NaCuSc2Te4 (P4/mmm)

This crystal was derived from NaLiSc2Te4 (P4/mmm; itself a randomly generated crystal) by replacing Li by Cu.

Method
Our DFT code relaxed the cell in PBE, with our DFT code's soft PAW datasets, plane waves to 420 eV, Gaussian smearing of 0.1 eV. A copy was also relaxed with the machine-learned potential PET-OMAD-S and PBEsol (VASP).

Computing times, on virtual CPUs of a shared Intel Xeon (Granite Rapids) server
Method | k-points | One run
PBE (our DFT code) | 6×6×6 | 1.9 min on 1 CPU
PBEsol (VASP) | 6×6×6 | not given
r2SCAN (our DFT code) | 6×6×6 | 2.7 min on 1 CPU
PET-OMAD-S | n/a | under 1 s on 1 CPU
One run is the wall time to compute the 8-atom cell from scratch, at fixed geometry with those k-points, plus any analysis of its bands, orbitals and charges, which differs between methods.

A machine-learned potential finds that this structure, once disturbed, distorts and gains at least 56 meV per atom. The density of states is a broadened average over interpolated bands, and can be 20% or more from the value at the Fermi level itself.

Structure
The crystal is tetragonal (P4/mmm). Its primitive cell in extended XYZ format, in Å:
8
Lattice="5.9354 0 0 0 5.9354 0 0 0 5.8726" pbc="T T T"
Cu 0 0 2.936
Na 2.968 2.968 2.936
Sc 2.968 0 0
Sc 0 2.968 0
Te 2.968 2.968 0
Te 0 2.968 2.936
Te 2.968 0 2.936
Te 0 0 0

Stability
At 0 K, PBE finds it unstable, with imaginary vibration at the zone centre (down to 55i cm⁻¹).

Properties
Property | Method and value
Formation energy (eV/atom) | PBE gives −0.772, PET-OMAD-S gives −0.781, PBEsol gives −0.769
Volume per atom (Å³) | PBE gives 25.86, PET-OMAD-S gives 24.68, PBEsol gives 24.68
Bulk modulus (GPa) | PBE gives 52, PET-OMAD-S gives 56
Density of states at E_F (states/eV per atom) | PBE gives 0.28, PBEsol gives 0.28
Shear modulus (GPa) | PBE gives 26, PET-OMAD-S gives 26
Debye temperature from elasticity (K) | PBE gives 242, PET-OMAD-S gives 244
Highest phonon at Γ (cm⁻¹) | PBE gives 239, PET-OMAD-S gives 254

It has no band gap in PBE, and the states at the Fermi level are mainly Sc d and Te p.